Relaxed structures: P-3m1 BaMg2As2(10-11) on F-43m SiC(100)

2 cells of BaMg2As2(10-11) on 8 of SiC(100), with [1-210] along [001]; the film is strained by +0.7% and −2.6% in the plane and +0.6% along its normal. The learned potential PET-MAD placed the film on the substrate, for up to three pairs of terminations. DFT then relaxed up to 6 Å on each side of the interface, with the rest of the substrate held and the rest of the film rigid, and the same atoms of each slab alone.

The interface (28 As, 14 Ba, 72 C, 28 Mg and 72 Si atoms), relaxed in r2SCAN+rVV10:
214
Lattice="3.0762 3.0762 0 -12.3046 12.3046 0 0 0 57.6" pbc="T T F"
Si 1.528 1.548 7.127
Si -1.548 4.625 7.127
Si -4.624 7.701 7.127
Si -7.7 10.777 7.127
C 1.538 2.413 8.77
C -1.538 3.746 8.767
C -1.538 5.489 8.77
C -4.614 6.822 8.767
C -4.614 8.565 8.77
C -7.69 9.898 8.767
C -7.691 11.641 8.77
C -10.766 12.975 8.767
Si 0 0.004 9.707
Si -3.076 3.081 9.707
Si -0.002 3.078 9.707
Si -6.152 6.157 9.707
Si -3.078 6.155 9.707
Si -9.229 9.233 9.707
Si -6.154 9.231 9.707
Si -9.23 12.307 9.707
C -0.082 1.541 10.813
C -3.158 4.617 10.813
C 0.082 4.617 10.811
C -6.234 7.693 10.813
C -2.994 7.693 10.811
C -9.31 10.77 10.813
C -6.071 10.769 10.811
C -9.147 13.845 10.811
Si -1.538 1.54 11.944
Si 1.538 1.54 11.874
Si -4.615 4.616 11.944
Si -1.539 4.617 11.874
Si -7.691 7.692 11.944
Si -4.615 7.693 11.874
Si -10.767 10.768 11.944
Si -7.691 10.769 11.874
C -1.538 3.093 12.993
C 1.538 3.063 12.994
C -1.538 6.139 12.994
C -4.615 6.169 12.993
C -7.691 9.245 12.993
C -4.615 9.216 12.994
C -10.767 12.322 12.993
C -7.691 12.292 12.994
Si 0 0 14.079
Si -3.076 3.076 14.079
Si 0 3.076 14.079
Si -6.152 6.152 14.079
Si -3.076 6.152 14.079
Si -9.229 9.229 14.079
Si -6.152 9.229 14.079
Si -9.229 12.305 14.079
C 0 1.538 15.167
C -3.076 4.614 15.167
C 0 4.614 15.167
C -6.152 7.69 15.167
C -3.076 7.69 15.167
C -9.229 10.767 15.167
C -6.152 10.767 15.167
C -9.229 13.843 15.167
Si -1.538 1.538 16.255
Si 1.538 1.538 16.255
Si -4.614 4.614 16.255
Si -1.538 4.614 16.255
Si -7.69 7.69 16.255
Si -4.614 7.69 16.255
Si -10.767 10.767 16.255
Si -7.69 10.767 16.255
C -1.538 3.076 17.342
C 1.538 3.076 17.342
C -4.614 6.152 17.342
C -1.538 6.152 17.342
C -7.69 9.229 17.342
C -4.614 9.229 17.342
C -10.767 12.305 17.342
C -7.69 12.305 17.342
Si 0 0 18.43
Si -3.076 3.076 18.43
Si 0 3.076 18.43
Si -6.152 6.152 18.43
Si -3.076 6.152 18.43
Si -9.229 9.229 18.43
Si -6.152 9.229 18.43
Si -9.229 12.305 18.43
C 0 1.538 19.517
C -3.076 4.614 19.517
C 0 4.614 19.517
C -6.152 7.69 19.517
C -3.076 7.69 19.517
C -9.229 10.767 19.517
C -6.152 10.767 19.517
C -9.229 13.843 19.517
Si -1.538 1.538 20.605
Si 1.538 1.538 20.605
Si -4.614 4.614 20.605
Si -1.538 4.614 20.605
Si -7.69 7.69 20.605
Si -4.614 7.69 20.605
Si -10.767 10.767 20.605
Si -7.69 10.767 20.605
C -1.528 3.072 21.676
C 1.538 3.068 21.689
C -4.614 6.161 21.683
C -1.537 6.157 21.673
C -7.687 9.229 21.708
C -4.618 9.233 21.695
C -10.769 12.3 21.703
C -7.697 12.3 21.709
Si -3.069 3.076 22.742
Si 0 3.057 22.777
Si 3.065 3.074 22.791
Si -6.15 6.163 22.774
Si -3.069 6.171 22.759
Si -6.143 9.227 22.805
Si -9.24 12.299 22.809
Si -6.154 12.297 22.799
C -3.064 4.619 23.794
C 0.011 4.615 23.811
C -0.022 1.518 23.891
C -6.13 7.677 23.888
C -3.067 7.719 23.85
C -9.246 10.739 23.905
C -6.129 10.769 23.913
C -9.265 13.857 23.893
Si -4.575 4.642 24.898
Si -1.524 4.62 24.86
Si 1.501 1.535 25.017
Si 1.488 4.596 24.969
Si -7.633 7.668 25.019
Si -4.583 7.688 24.984
Si -7.686 10.744 24.981
Si -7.75 13.846 24.995
C -1.469 6.157 25.876
C -1.586 3.121 25.954
C -4.536 6.13 26.044
C -7.756 12.285 26.048
C 1.442 3.089 26.107
C -7.639 9.211 26.13
C -4.548 9.195 26.095
C -10.824 12.312 26.097
Si -2.944 6.216 26.781
Si -0.132 2.951 26.894
Si -6.066 9.408 26.936
Si -9.289 12.014 26.876
Mg -3.104 3.32 27.408
Mg -6.244 12.234 27.5
Ba -9.493 14.758 28.429
Ba -5.755 6.413 28.474
As -2.422 6.101 29.011
As -9.385 11.356 29.057
As -0.663 2.491 29.17
As -5.764 10.024 29.202
Mg -0.257 4.912 30.041
Mg -8.076 9.47 30.189
Mg -2.563 6.827 31.546
Mg -10.141 11.543 31.555
As -4.979 6.189 32.286
As -9.48 13.965 32.289
Ba -0.41 1.839 32.441
Ba -5.118 9.457 32.468
As -0.7 5.162 32.641
As -8.435 9.723 32.733
Mg -3.205 4.529 33.495
Mg -7.82 12.219 33.495
Mg -5.223 6.551 34.94
Mg -9.837 14.241 34.94
As 0.01 1.317 35.755
As -4.605 9.007 35.755
Ba -0.215 4.615 35.956
Ba -7.905 9.229 35.956
As -3.515 4.838 36.158
As -8.129 12.529 36.158
Mg -2.9 7.3 36.974
Mg -10.591 11.914 36.974
Mg -0.303 1.631 38.419
Mg -4.918 9.322 38.419
As 0.315 4.088 39.234
As -7.376 8.702 39.234
Ba -2.986 4.31 39.435
Ba -7.6 12 39.435
As -3.21 7.609 39.638
As -10.9 12.224 39.638
Mg 2.019 2.38 40.453
Mg -5.672 6.995 40.453
Mg 0.002 4.402 41.899
Mg -7.689 9.017 41.899
As -2.457 3.783 42.714
As -7.071 11.473 42.714
Ba -2.681 7.081 42.914
Ba -10.371 11.695 42.914
As 1.709 2.69 43.117
As -5.981 7.304 43.117
Mg -0.752 2.075 43.933
Mg -5.366 9.766 43.933
Mg -2.769 4.097 45.378
Mg -7.384 11.788 45.378
As -2.159 6.563 46.142
As -9.849 11.178 46.142
Ba -5.467 6.793 46.373
Ba -10.081 14.483 46.373
As -1.071 2.398 46.641
As -5.685 10.089 46.641
Mg -0.469 4.875 47.426
Mg -8.16 9.489 47.426
Mg -2.54 6.948 48.746
Mg -10.23 11.562 48.746
As -4.962 6.295 49.626
As -9.577 13.986 49.626
Ba -0.528 1.862 49.955
Ba -5.142 9.552 49.955
As -0.781 5.191 50.09
As -8.471 9.805 50.09
Mg -3.248 4.582 50.527
Mg -7.862 12.272 50.527

The strained slab of P-3m1 BaMg2As2(10-11) alone (28 As, 14 Ba and 28 Mg atoms), relaxed in r2SCAN+rVV10:
70
Lattice="3.0762 3.0762 0 -12.3046 12.3046 0 0 0 35.84" pbc="T T F"
Mg -2.709 4.042 6.848
Mg -7.324 11.733 6.847
As -2.1 6.509 7.26
As -9.791 11.123 7.26
Ba -5.415 6.748 7.415
Ba -10.03 14.439 7.415
As -0.987 2.32 7.717
As -5.601 10.01 7.717
Mg -0.342 4.751 8.592
Mg -8.032 9.365 8.592
Mg -2.415 6.823 9.93
Mg -10.105 11.437 9.93
As -4.891 6.223 10.718
As -9.505 13.914 10.718
Ba -0.491 1.823 10.976
Ba -5.106 9.514 10.976
As -0.724 5.131 11.208
As -8.414 9.745 11.207
Mg -3.192 4.523 11.978
Mg -7.806 12.213 11.978
Mg -5.209 6.545 13.424
Mg -9.823 14.235 13.424
As 0.023 1.311 14.239
As -4.591 9.001 14.239
Ba -0.201 4.609 14.44
Ba -7.892 9.223 14.44
As -3.502 4.832 14.642
As -8.116 12.523 14.642
Mg -2.887 7.294 15.458
Mg -10.577 11.908 15.458
Mg -0.29 1.625 16.903
Mg -4.904 9.316 16.903
As 0.328 4.082 17.718
As -7.362 8.696 17.718
Ba -2.973 4.304 17.919
Ba -7.587 11.994 17.919
As -3.196 7.604 18.121
As -10.887 12.218 18.121
Mg 2.032 2.374 18.937
Mg -5.658 6.989 18.937
Mg 0.015 4.396 20.382
Mg -7.675 9.011 20.382
As -2.443 3.777 21.197
As -7.057 11.467 21.197
Ba -2.667 7.075 21.398
Ba -10.358 11.689 21.398
As 1.723 2.684 21.601
As -5.968 7.299 21.601
Mg -0.739 2.069 22.416
Mg -5.353 9.76 22.416
Mg -2.756 4.091 23.862
Mg -7.37 11.782 23.862
As -2.145 6.557 24.626
As -9.836 11.172 24.626
Ba -5.453 6.787 24.857
Ba -10.067 14.477 24.857
As -1.057 2.393 25.125
As -5.671 10.083 25.125
Mg -0.456 4.869 25.91
Mg -8.146 9.483 25.91
Mg -2.526 6.942 27.23
Mg -10.217 11.556 27.23
As -4.949 6.289 28.11
As -9.563 13.979 28.11
Ba -0.514 1.856 28.439
Ba -5.129 9.546 28.439
As -0.767 5.184 28.574
As -8.458 9.799 28.574
Mg -3.235 4.576 29.011
Mg -7.849 12.266 29.011

The interface (28 As, 14 Ba, 72 C, 28 Mg and 72 Si atoms), relaxed in r2SCAN+rVV10:
214
Lattice="3.0762 3.0762 0 -12.3046 12.3046 0 0 0 56" pbc="T T F"
C -1.54 3.111 6.529
C -4.616 6.187 6.529
C -7.692 9.264 6.529
C -10.768 12.34 6.529
Si -2.813 3.08 7.688
Si -0.267 3.081 7.686
Si -5.89 6.156 7.688
Si -3.343 6.157 7.686
Si -8.966 9.232 7.688
Si -6.419 9.233 7.686
Si -12.042 12.308 7.688
Si -9.495 12.309 7.686
C -0.004 1.541 8.737
C -3.08 4.617 8.737
C 0.003 4.617 8.737
C -6.156 7.693 8.737
C -3.073 7.693 8.737
C -9.232 10.769 8.737
C -6.149 10.769 8.737
C -9.226 13.845 8.737
Si 1.538 1.551 9.835
Si -1.538 4.627 9.835
Si 1.539 4.606 9.837
Si -4.614 7.704 9.835
Si -1.538 7.682 9.837
Si -7.69 10.78 9.835
Si -4.614 10.758 9.837
Si -7.69 13.834 9.837
C -1.54 3.078 10.91
C 1.538 3.078 10.915
C -4.616 6.154 10.91
C -1.538 6.154 10.915
C -7.692 9.23 10.91
C -4.614 9.23 10.915
C -10.768 12.306 10.91
C -7.691 12.306 10.915
Si 0 0 12.007
Si -3.076 3.077 12.007
Si -0.002 3.076 12.006
Si -6.152 6.153 12.007
Si -3.078 6.153 12.006
Si -9.228 9.229 12.007
Si -6.154 9.229 12.006
Si -9.23 12.305 12.006
C 0 1.538 13.085
C -3.076 4.614 13.085
C 0 4.614 13.085
C -6.152 7.69 13.085
C -3.076 7.69 13.085
C -9.229 10.767 13.085
C -6.152 10.767 13.085
C -9.229 13.843 13.085
Si -1.538 1.538 14.173
Si 1.538 1.538 14.173
Si -4.614 4.614 14.173
Si -1.538 4.614 14.173
Si -7.69 7.69 14.173
Si -4.614 7.69 14.173
Si -10.767 10.767 14.173
Si -7.69 10.767 14.173
C -1.538 3.076 15.261
C 1.538 3.076 15.261
C -4.614 6.152 15.261
C -1.538 6.152 15.261
C -7.69 9.229 15.261
C -4.614 9.229 15.261
C -10.767 12.305 15.261
C -7.69 12.305 15.261
Si 0 0 16.348
Si -3.076 3.076 16.348
Si 0 3.076 16.348
Si -6.152 6.152 16.348
Si -3.076 6.152 16.348
Si -9.229 9.229 16.348
Si -6.152 9.229 16.348
Si -9.229 12.305 16.348
C 0 1.538 17.436
C -3.076 4.614 17.436
C 0 4.614 17.436
C -6.152 7.69 17.436
C -3.076 7.69 17.436
C -9.229 10.767 17.436
C -6.152 10.767 17.436
C -9.229 13.843 17.436
Si -1.538 1.538 18.523
Si 1.538 1.538 18.523
Si -4.614 4.614 18.523
Si -1.538 4.614 18.523
Si -7.69 7.69 18.523
Si -4.614 7.69 18.523
Si -10.767 10.767 18.523
Si -7.69 10.767 18.523
C -1.538 3.076 19.611
C 1.538 3.076 19.611
C -4.614 6.152 19.611
C -1.538 6.152 19.611
C -7.69 9.229 19.611
C -4.614 9.229 19.611
C -10.767 12.305 19.611
C -7.69 12.305 19.611
Si 0.006 0.007 20.69
Si 0.003 3.077 20.683
Si -3.084 6.149 20.7
Si -0.004 6.149 20.687
Si -9.223 9.235 20.712
Si -6.155 9.224 20.718
Si -3.082 9.221 20.712
Si -9.222 12.314 20.703
C 0.022 1.546 21.764
C -3.095 4.604 21.774
C 0 4.609 21.759
C -6.168 7.674 21.818
C -3.097 7.678 21.803
C -9.214 10.782 21.805
C -6.141 10.771 21.81
C -9.218 13.86 21.781
Si -1.52 1.544 22.82
Si -1.55 4.593 22.833
Si 1.552 1.568 22.87
Si -4.639 7.658 22.912
Si -1.548 7.659 22.879
Si -4.62 10.747 22.936
Si -10.762 10.819 22.879
Si -7.671 10.791 22.901
C -1.527 3.056 23.888
C 1.565 3.123 23.934
C -1.544 6.097 23.944
C -4.631 6.102 23.985
C -7.665 9.246 23.997
C -4.646 9.174 24.041
C -10.766 12.358 23.979
C -7.695 12.367 23.965
Si 0.015 3.122 24.971
Si 0.029 6.05 24.99
Si -3.069 6.07 25.042
Si -9.231 9.416 24.998
Si -0.014 0.125 25.078
Si -3.084 9.107 25.116
Si -9.231 12.428 25.088
Si -6.169 9.102 25.187
C -2.959 4.468 26.126
C -0.089 1.71 26.195
C -9.303 10.888 26.207
C -6.114 7.519 26.297
Mg -1.062 4.266 27.09
Mg -5.795 11.58 27.282
As -3.578 3.642 27.918
As -8.246 11.036 27.921
Ba -8.392 14.392 27.947
Ba -3.801 6.846 27.959
As 0.56 2.239 28.052
As -6.912 7.08 28.126
Mg 1.227 4.882 28.923
Mg -6.48 9.43 29.079
Mg -3.932 3.955 30.527
Mg -8.685 11.517 30.512
As -3.311 6.38 31.299
As -8.021 13.957 31.3
Ba 1.01 1.885 31.354
Ba -3.517 9.617 31.434
As 0.784 5.2 31.602
As -6.859 9.851 31.648
Mg -1.651 4.607 32.469
Mg -6.266 12.297 32.469
Mg -3.669 6.629 33.915
Mg -8.283 14.32 33.915
As -3.051 9.086 34.729
As -10.741 13.7 34.729
Ba 1.339 4.693 34.93
Ba -6.351 9.307 34.93
As -1.961 4.917 35.133
As -6.575 12.607 35.133
Mg -1.346 7.378 35.948
Mg -9.037 11.992 35.948
Mg 1.251 1.71 37.394
Mg -3.364 9.4 37.394
As 1.869 4.167 38.209
As -5.822 8.781 38.209
Ba -1.432 4.388 38.41
Ba -6.046 12.079 38.41
As -1.656 7.688 38.612
As -9.346 12.302 38.612
Mg -4.117 7.073 39.428
Mg -8.732 14.764 39.428
Mg 1.556 4.481 40.873
Mg -6.135 9.095 40.873
As -0.902 3.862 41.688
As -5.517 11.552 41.688
Ba -1.127 7.159 41.889
Ba -8.817 11.774 41.889
As -4.427 7.383 42.091
As -9.041 15.073 42.091
Mg 0.802 2.154 42.907
Mg -3.812 9.844 42.907
Mg -1.215 4.176 44.352
Mg -5.83 11.866 44.352
As -0.605 6.642 45.117
As -8.295 11.256 45.117
Ba -3.913 6.871 45.348
Ba -8.527 14.562 45.348
As 0.483 2.477 45.616
As -4.131 10.167 45.616
Mg 1.085 4.954 46.4
Mg -6.606 9.568 46.4
Mg -0.986 7.027 47.721
Mg -8.676 11.641 47.721
As -3.408 6.374 48.6
As -8.023 14.064 48.6
Ba 1.026 1.94 48.93
Ba -3.588 9.631 48.93
As 0.773 5.269 49.065
As -6.917 9.883 49.065
Mg -1.694 4.661 49.502
Mg -6.309 12.351 49.502
